Relaxed point defects in HfLu2N3 (P-3m1)

Each is one defect in a periodic cell, named by the atoms that it adds and removes. Nearby atoms may have rearranged, and its site needn't be the most stable one. Unless it was free, the lattice is the bulk crystal's, which may come from another functional.

O in place of one N atom (Hf9Lu18N26O), relaxed in r2SCAN:
54
Lattice="9.8445 0 0 -4.9222 8.5256 0 4.9222 2.8419 8.0889" pbc="T T T"
Hf 3.285 0.006 0
Hf 6.56 0.006 0
Hf 1.647 2.842 0
Hf 4.922 2.842 0
Hf 8.197 2.842 0
Hf 0 5.684 0.01
Hf 3.285 5.678 0
Hf 6.56 5.678 0
N 1.634 0.944 1.262
N 4.922 0.947 1.253
N 8.21 0.944 1.262
N 0 3.782 1.262
N 3.281 3.789 1.253
N 6.563 3.789 1.253
N -1.647 6.635 1.262
N 1.647 6.635 1.262
N 4.922 6.639 1.262
Lu 3.282 1.895 2.686
Lu 6.562 1.895 2.686
Lu 9.844 1.926 2.659
Lu 1.64 4.737 2.69
Lu 4.922 4.736 2.686
Lu 8.204 4.737 2.69
Lu 0 7.578 2.69
Lu 3.254 7.562 2.659
Lu 6.59 7.562 2.659
N 4.922 2.842 4.044
N 8.213 2.826 4.044
N 11.476 2.826 4.044
N 0 5.684 4.044
N 3.29 5.699 4.044
N 6.554 5.699 4.044
N 1.659 8.526 4.044
O 4.922 8.526 4.044
N 8.186 8.526 4.044
Lu 3.282 3.789 5.398
Lu 6.562 3.789 5.398
Lu 9.844 3.79 5.403
Lu 1.64 6.631 5.403
Lu 4.922 6.599 5.43
Lu 8.204 6.631 5.403
Lu 0 9.474 5.398
Lu 3.254 9.489 5.43
Lu 6.59 9.489 5.43
N 4.922 4.744 6.827
N 8.203 4.736 6.836
N 11.486 4.736 6.836
N 3.288 7.582 6.827
N 6.556 7.582 6.827
N 9.844 7.579 6.836
N 1.647 10.416 6.827
N 4.922 10.413 6.827
N 8.197 10.416 6.827
Hf 4.922 2.842 8.079
